Relaxed structures from a DFT study of an O vacancy near the interface of SiO2 on the polar faces of 4H-SiC

They can include metastable forms and reference structures, such as a clean host or a free molecule. Learned potentials proposed many of the starting structures, and made any amorphous part.

A periodic cell (C182H16O125Si240), relaxed in HSE06:
563
Lattice="10.6704 11.089 0 -11.524 11.089 0 -0.8096 0.6209 25.9901" pbc="T T T"
C 4.053 4.63 0.512
C 3.621 15.717 0.508
C 3.162 7.622 0.636
C 2.732 18.711 0.635
C 0.964 5.298 0.735
C -4.951 6.858 0.709
C 6.15 6.86 0.713
C -2.832 9.027 0.711
C 8.268 9.03 0.713
C -3.567 12.132 0.746
C 7.532 12.134 0.746
C -6.594 12.719 0.664
C 4.504 12.718 0.659
C 0.536 16.385 0.733
C 1.882 2.38 0.777
C -1.089 3.051 0.806
C -1.918 6.066 0.816
C 0.177 8.288 0.815
C -5.799 9.815 0.795
C 5.3 9.815 0.793
C -8.785 10.56 0.775
C 2.312 10.559 0.771
C -0.68 11.201 0.775
C 10.419 11.202 0.783
C 1.454 13.467 0.773
C -1.515 14.137 0.801
C -4.497 14.976 0.79
C 6.599 14.978 0.788
C -2.344 17.155 0.814
C -0.249 19.378 0.817
Si 2.747 5.849 1.18
Si -7.901 13.984 1.246
Si 3.195 13.982 1.242
Si 2.317 16.938 1.179
Si -6.229 8.083 1.34
Si 4.87 8.084 1.341
Si -4.07 10.324 1.283
Si 7.029 10.325 1.283
Si -5.794 16.216 1.302
Si 5.299 16.214 1.298
Si 0.602 3.578 1.4
Si -2.367 4.319 1.402
Si -0.232 6.583 1.446
Si -3.252 7.318 1.356
Si 1.89 8.817 1.353
Si -1.123 9.498 1.385
Si -7.069 11.041 1.376
Si 4.029 11.041 1.372
Si 1.026 11.748 1.391
Si -10.07 11.75 1.397
Si -4.932 13.262 1.364
Si 6.164 13.263 1.363
Si 0.174 14.665 1.397
Si -2.791 15.407 1.399
Si -0.658 17.672 1.446
Si -3.675 18.409 1.357
Si 1.463 19.907 1.355
Si -1.548 20.588 1.389
Si -1.897 12.452 1.51
Si 9.201 12.454 1.513
C 2.748 5.842 3.131
C 2.32 16.931 3.131
C -3.226 7.318 3.239
C -6.224 8.071 3.224
C 4.874 8.072 3.224
C 1.902 8.804 3.239
C -4.067 10.312 3.2
C 7.031 10.313 3.2
C 4.032 11.035 3.249
C -4.933 13.24 3.248
C 6.164 13.24 3.246
C -7.906 13.986 3.172
C 3.191 13.986 3.169
C -5.8 16.2 3.202
C 5.295 16.199 3.2
C -3.651 18.408 3.239
C 1.476 19.894 3.241
C 0.616 3.608 3.275
C -2.366 4.357 3.272
C -0.225 6.571 3.298
C -1.102 9.521 3.265
C -7.065 11.035 3.253
C -10.058 11.757 3.274
C 1.038 11.756 3.269
C -1.925 12.476 3.343
C 9.173 12.477 3.345
C 0.189 14.697 3.273
C -2.791 15.446 3.27
C -0.65 17.66 3.298
C -1.527 20.61 3.269
Si 2.339 4.125 3.829
Si 4.445 6.341 3.828
Si -4.51 8.571 3.84
Si 6.589 8.572 3.839
Si 4.879 14.476 3.848
Si 1.912 15.214 3.826
Si 4.018 17.43 3.828
Si 0.208 1.895 3.931
Si -0.655 4.844 3.899
Si -3.665 5.594 3.858
Si 1.495 7.071 3.856
Si -1.52 7.804 3.892
Si -7.493 9.307 3.873
Si 3.603 9.307 3.87
Si 0.615 10.025 3.885
Si -2.375 10.75 3.906
Si 8.723 10.75 3.907
Si -5.356 11.518 3.87
Si 5.741 11.518 3.867
Si -8.341 12.268 3.866
Si 2.755 12.267 3.862
Si -0.219 12.984 3.928
Si -3.229 13.722 3.897
Si 7.868 13.722 3.898
Si -6.217 14.476 3.85
Si -1.081 15.933 3.898
Si -4.09 16.684 3.858
Si 1.068 18.161 3.857
Si -1.945 18.893 3.894
Si 0.189 21.115 3.889
C 2.344 4.126 5.739
C -3.657 5.597 5.749
C 4.452 6.345 5.73
C 1.493 7.074 5.75
C -4.509 8.567 5.739
C 6.589 8.567 5.737
C -6.212 14.471 5.749
C 4.885 14.471 5.747
C 1.917 15.216 5.736
C -4.083 16.687 5.748
C 4.026 17.435 5.731
C 0.201 1.897 5.803
C -0.655 4.85 5.775
C -1.514 7.808 5.773
C -7.49 9.306 5.766
C 3.606 9.306 5.762
C 0.62 10.03 5.778
C -2.375 10.755 5.784
C 8.723 10.755 5.785
C -5.355 11.507 5.76
C 5.742 11.507 5.757
C -8.34 12.263 5.767
C 2.756 12.263 5.762
C -0.227 12.987 5.799
C -3.228 13.723 5.776
C 7.869 13.722 5.776
C -1.081 15.94 5.774
C 1.068 18.165 5.751
C -1.94 18.898 5.774
C 0.195 21.12 5.782
Si 0.641 3.63 6.385
Si -2.37 4.362 6.375
Si 2.763 5.845 6.385
Si -0.216 6.58 6.372
Si -3.234 7.329 6.364
Si -6.212 8.069 6.375
Si 4.884 8.069 6.371
Si -9.188 8.801 6.395
Si 1.907 8.799 6.39
Si -1.088 9.532 6.401
Si -4.083 10.279 6.4
Si 7.014 10.279 6.398
Si -7.059 11.028 6.397
Si 4.036 11.028 6.392
Si -10.04 11.758 6.411
Si 1.055 11.758 6.405
Si -1.946 12.485 6.388
Si 9.152 12.485 6.39
Si -4.939 13.228 6.382
Si 6.158 13.228 6.38
Si -7.91 13.983 6.392
Si 3.186 13.983 6.388
Si 0.214 14.719 6.382
Si -2.796 15.452 6.374
Si -5.795 16.202 6.362
Si 5.302 16.202 6.362
Si 2.337 16.935 6.385
Si -0.641 17.67 6.372
Si -3.66 18.419 6.363
Si -1.513 20.622 6.403
C -5.369 5.116 8.244
C -0.209 6.585 8.246
C -3.234 7.337 8.239
C -2.79 15.451 8.25
C -5.796 16.206 8.243
C -0.634 17.676 8.246
C -3.66 18.427 8.237
C 0.648 3.631 8.261
C -2.364 4.361 8.251
C 2.762 5.845 8.281
C -6.207 8.07 8.27
C 4.888 8.068 8.265
C -9.185 8.803 8.286
C 1.909 8.8 8.279
C -1.084 9.538 8.284
C -4.082 10.284 8.291
C 7.016 10.284 8.288
C -7.058 11.026 8.293
C 4.037 11.025 8.287
C -10.038 11.762 8.301
C 1.055 11.763 8.292
C -1.945 12.483 8.258
C 9.154 12.482 8.26
C -4.941 13.22 8.264
C 6.156 13.218 8.261
C -7.907 13.978 8.29
C 3.189 13.978 8.285
C 0.221 14.721 8.258
C 2.336 16.935 8.281
C -1.508 20.629 8.286
Si -1.054 3.108 8.85
Si -1.932 6.119 8.824
Si -1.48 14.198 8.847
Si 6.567 14.95 8.836
Si -4.529 14.953 8.835
Si -2.357 17.21 8.822
Si 1.056 5.349 8.911
Si -4.93 6.835 8.89
Si -7.904 7.57 8.92
Si 3.191 7.57 8.915
Si 0.201 8.304 8.9
Si -2.799 9.05 8.906
Si -5.785 9.79 8.931
Si 5.311 9.788 8.922
Si -8.756 10.528 8.928
Si 2.334 10.526 8.915
Si -11.756 11.27 8.912
Si -0.661 11.27 8.908
Si -3.647 12.011 8.919
Si 7.451 12.01 8.917
Si -6.638 12.745 8.947
Si 4.459 12.744 8.94
Si -9.609 13.494 8.93
Si 1.487 13.494 8.924
Si -7.487 15.701 8.919
Si 3.61 15.7 8.918
Si 0.63 16.439 8.91
Si -5.357 17.925 8.887
Si -0.223 19.395 8.904
Si -3.223 20.14 8.903
C -1.04 3.096 10.708
C -1.931 6.125 10.67
C -1.466 14.186 10.706
C -4.535 14.946 10.682
C 6.56 14.94 10.684
C -2.353 17.217 10.668
C 1.056 5.345 10.817
C -4.927 6.835 10.785
C -7.897 7.573 10.823
C 3.197 7.572 10.818
C 0.199 8.298 10.788
C -2.799 9.051 10.8
C -5.781 9.791 10.838
C 5.313 9.789 10.825
C -8.752 10.533 10.822
C 2.331 10.528 10.801
C -11.755 11.28 10.803
C -0.664 11.278 10.797
C -3.642 12.018 10.827
C 7.457 12.016 10.825
C -9.608 13.504 10.834
C 1.486 13.503 10.827
C -7.48 15.703 10.825
C 3.616 15.701 10.822
C 0.632 16.436 10.816
C -5.353 17.926 10.781
C -0.223 19.391 10.792
C -3.221 20.14 10.795
C -6.637 12.746 10.878
C 4.458 12.743 10.867
Si -2.361 4.358 11.089
Si -2.785 15.451 11.085
Si -5.321 5.096 11.387
Si -0.253 6.564 11.393
Si -3.211 7.303 11.386
Si -9.19 8.805 11.424
Si 1.901 8.804 11.415
Si -1.078 9.546 11.392
Si 7.025 10.284 11.437
Si -10.041 11.771 11.416
Si 1.049 11.769 11.405
Si -4.912 13.265 11.449
Si 6.183 13.257 11.45
Si -5.747 16.19 11.387
Si -0.676 17.656 11.393
Si -3.635 18.394 11.381
Si -1.503 20.637 11.395
Si -1.504 1.429 11.455
Si 0.607 3.625 11.456
Si 2.768 5.848 11.45
Si -6.19 8.065 11.468
Si 4.905 8.065 11.46
Si -4.072 10.289 11.45
Si -7.055 11.009 11.511
Si 4.024 11.003 11.479
Si -1.932 12.519 11.45
Si -7.917 13.998 11.508
Si 3.179 13.994 11.499
Si 0.182 14.715 11.452
Si 2.344 16.937 11.452
C -2.354 4.34 12.812
C -2.774 15.439 12.808
C -5.274 5.084 13.265
C -0.28 6.532 13.291
C -3.191 7.273 13.279
C -9.205 8.804 13.296
C 1.882 8.801 13.288
C -1.072 9.559 13.258
C -4.067 10.291 13.341
C 7.026 10.282 13.323
C -10.033 11.774 13.273
C 1.052 11.772 13.261
C -5.699 16.183 13.266
C -0.7 17.627 13.291
C -3.615 18.363 13.273
C -1.498 20.652 13.262
C -1.508 1.454 13.431
C 0.566 3.627 13.404
C 2.787 5.865 13.352
C -6.169 8.06 13.408
C 4.923 8.06 13.4
C 4.02 10.985 13.402
C -1.936 12.545 13.424
C -4.891 13.291 13.369
C 6.199 13.268 13.38
C 0.143 14.72 13.402
C 2.365 16.952 13.354
C -7.041 10.999 13.464
C -7.933 14.022 13.475
C 3.16 14.014 13.46
Si -0.899 4.795 13.84
Si -3.454 5.439 13.787
Si -1.494 7.815 13.838
Si -1.32 15.89 13.836
Si -3.877 16.534 13.784
Si -1.919 18.907 13.835
Si -2.736 2.884 13.872
Si -6.535 6.301 13.919
Si 4.556 6.306 13.917
Si 1.424 7.077 13.888
Si -10.469 10.051 13.884
Si 0.623 10.051 13.879
Si -2.354 10.774 13.928
Si 8.735 10.775 13.93
Si -3.158 13.981 13.858
Si 1.005 18.167 13.893
Si 0.23 1.876 13.994
Si 2.244 4.206 14.038
Si -4.424 8.532 13.961
Si 6.669 8.528 13.95
Si -7.528 9.221 14.047
Si 3.559 9.22 14.028
Si 5.746 11.519 13.96
Si -5.302 11.562 14.02
Si -8.351 12.248 13.985
Si 2.734 12.242 13.964
Si -0.2 12.969 13.985
Si -6.163 14.52 13.964
Si 4.927 14.506 13.957
Si 1.825 15.29 14.035
C -2.372 4.41 15.128
C -2.793 15.503 15.124
H 1.264 7.152 15.335
H 0.844 18.232 15.341
O -6.302 6.161 15.547
O 4.776 6.168 15.547
O -1.547 7.934 15.468
O -10.42 10.217 15.527
O 0.668 10.222 15.522
O -1.977 19.027 15.464
O 1.958 4.505 15.646
O -4.094 8.561 15.591
O 6.995 8.551 15.579
O 3.326 8.94 15.644
O -2.338 10.5 15.555
O 8.738 10.502 15.559
O 5.638 11.515 15.575
O -5.207 11.735 15.641
O -8.57 12.131 15.614
O 2.508 12.13 15.593
O -0.02 12.753 15.646
O -5.981 14.744 15.595
O 5.094 14.719 15.586
O 1.565 15.578 15.649
O 0.426 1.658 15.655
O -7.766 8.932 15.657
Si -2.595 8.993 16.123
Si -3.034 20.077 16.116
H -2.389 4.451 16.213
Si -9.997 11.634 16.224
Si 1.08 11.645 16.216
H -2.808 15.544 16.209
Si -6.366 16.014 16.522
Si 4.758 16.001 16.513
H -1.385 12.802 16.942
H -0.704 1.761 17.09
Si 2.37 5.144 17.084
O 2.43 6.758 17.088
Si -8.016 8.241 17.117
Si 3.069 8.252 17.104
Si 5.8 11.817 17.137
Si 1.974 16.217 17.088
O 2.026 17.831 17.095
Si -5.12 11.957 17.251
O 7.026 12.848 17.308
O -7.682 15.646 17.379
O 3.452 15.648 17.392
O -4.835 5.281 17.651
O -2.33 8.921 17.688
O -1.839 12.513 17.741
O 4.466 12.522 17.738
O -6.51 12.676 17.747
O -5.323 16.389 17.688
O -2.779 19.989 17.682
O -6.56 8.204 17.799
O 4.522 8.189 17.792
O -5.023 10.429 17.846
O -9.885 11.48 17.822
O 1.183 11.501 17.819
O 6.08 10.387 17.855
O -1.085 1.545 17.95
O 2.071 9.111 18.044
O -9.026 9.083 18.057
O 1.477 4.601 18.318
Si -3.241 13.088 18.278
O 1.077 15.656 18.311
Si 8.17 13.237 18.378
O -3.097 14.732 18.425
O -2.408 3.77 18.502
Si -5.512 9.098 18.629
Si 5.578 9.057 18.636
O -2.661 17.464 18.586
O -2.161 6.456 18.72
Si -2.71 7.969 18.932
Si -9.636 10.3 18.932
Si 1.465 10.324 18.928
Si -3.147 18.987 18.892
O -4.318 8.087 19.038
O -4.752 19.138 19.04
Si -6.991 13.344 19.146
Si 4.132 13.288 19.129
Si -5.237 5.028 19.241
O -8.569 13.682 19.216
O 2.572 13.673 19.247
Si -5.713 16.178 19.288
O 5.056 14.559 19.393
Si -2.935 16.055 19.369
Si -2.426 5.051 19.493
O -6.146 14.646 19.512
Si 1.862 3.7 19.624
Si 1.454 14.76 19.623
O -0.378 21.078 19.639
O 0.064 10.013 19.657
H 4.376 17.005 19.715
O -3.451 12.437 19.756
O 7.728 12.543 19.77
H -6.733 17.112 19.753
O -6.228 9.586 19.978
O 4.865 9.552 19.983
O -3.901 5.222 20.134
O 2.509 10.658 20.142
O 0.111 14.015 20.137
O -4.339 16.327 20.132
O 0.513 2.991 20.161
O -8.608 10.637 20.157
O -2.425 19.537 20.216
O -2.039 8.56 20.261
O 4.534 12.244 20.283
O -6.616 12.266 20.276
O -1.766 15.821 20.449
O -1.354 4.793 20.667
Si -7.061 10.772 20.661
Si 4.055 10.758 20.661
Si -1.009 9.665 20.813
Si -1.456 20.699 20.778
O 2.422 4.628 20.86
O 1.984 15.702 20.859
O 9.167 10.871 21.247
Si -2.894 12.201 21.246
Si -0.973 14.623 21.191
Si -0.523 3.547 21.285
O -1.874 10.941 21.299
Si 8.233 12.197 21.257
O -1.52 2.366 21.726
O -2.022 13.505 21.663
O 1.046 6.663 21.762
O 0.622 17.759 21.753
O -0.232 8.994 22.067
Si 1.189 16.29 22.149
O -0.679 20.072 22.055
Si 1.646 5.209 22.166
O -6.607 10.684 22.214
O 4.506 10.668 22.215
O -4.194 11.997 22.21
O 6.913 12 22.196
O -0.085 15.285 22.398
O 0.409 4.174 22.475
Si 0.2 7.614 22.761
Si -0.231 18.701 22.755
Si -5.494 11.511 23.067
Si 5.614 11.513 23.06
O -1.123 6.78 23.224
O -1.548 17.857 23.218
O 2.528 5.458 23.501
O 2.057 16.508 23.503
O 4.789 12.644 23.837
O -6.309 12.641 23.852
O 1.157 7.901 24.041
O 0.726 18.994 24.034
O -2.273 4.46 24.13
O -2.707 15.548 24.131
O 3.711 14.782 24.248
O -1.346 2.036 24.345
O -6.064 6.001 24.308
O -7.169 8.203 24.284
O -4.428 8.234 24.305
O 3.933 8.194 24.288
O -8.737 10.118 24.349
O 2.364 10.114 24.348
O -4.951 10.631 24.296
O 6.157 10.644 24.296
O -1.78 13.119 24.325
O -7.386 14.784 24.252
O -6.462 17.087 24.321
O -4.851 19.333 24.307
O -2.399 10.377 24.357
O -11.106 11.256 24.355
O -0.01 11.253 24.352
O -8.903 12.677 24.39
O 2.197 12.671 24.385
O -2.82 21.472 24.36
Si -1.509 5.872 24.494
Si -1.938 16.958 24.493
Si 3.225 16.247 24.605
Si -7.85 16.254 24.613
Si -5.797 7.514 24.832
Si 5.311 7.516 24.837
Si -8.668 8.565 24.774
Si 2.435 8.561 24.777
Si -3.794 9.667 24.847
Si 7.309 9.674 24.85
Si -7.445 13.288 24.77
Si 3.654 13.285 24.763
Si -9.607 11.328 24.924
Si 1.49 11.323 24.92
Si -1.477 11.63 24.902
Si 9.624 11.633 24.912
Si -2.307 3.123 25.074
Si -2.735 14.206 25.068
O -0.103 5.66 25.315
O -0.531 16.747 25.313
O -2.542 6.764 25.375
O -4.081 13.225 25.361
O 7.014 13.232 25.361
O -2.966 17.855 25.373
H 0.99 3.009 25.673
H -0.652 8.863 25.711
H -6.638 10.448 25.692
H 4.462 10.447 25.691
H 0.562 14.096 25.669
H -5.277 15.583 25.686
H 5.818 15.584 25.684
H -1.078 19.955 25.713
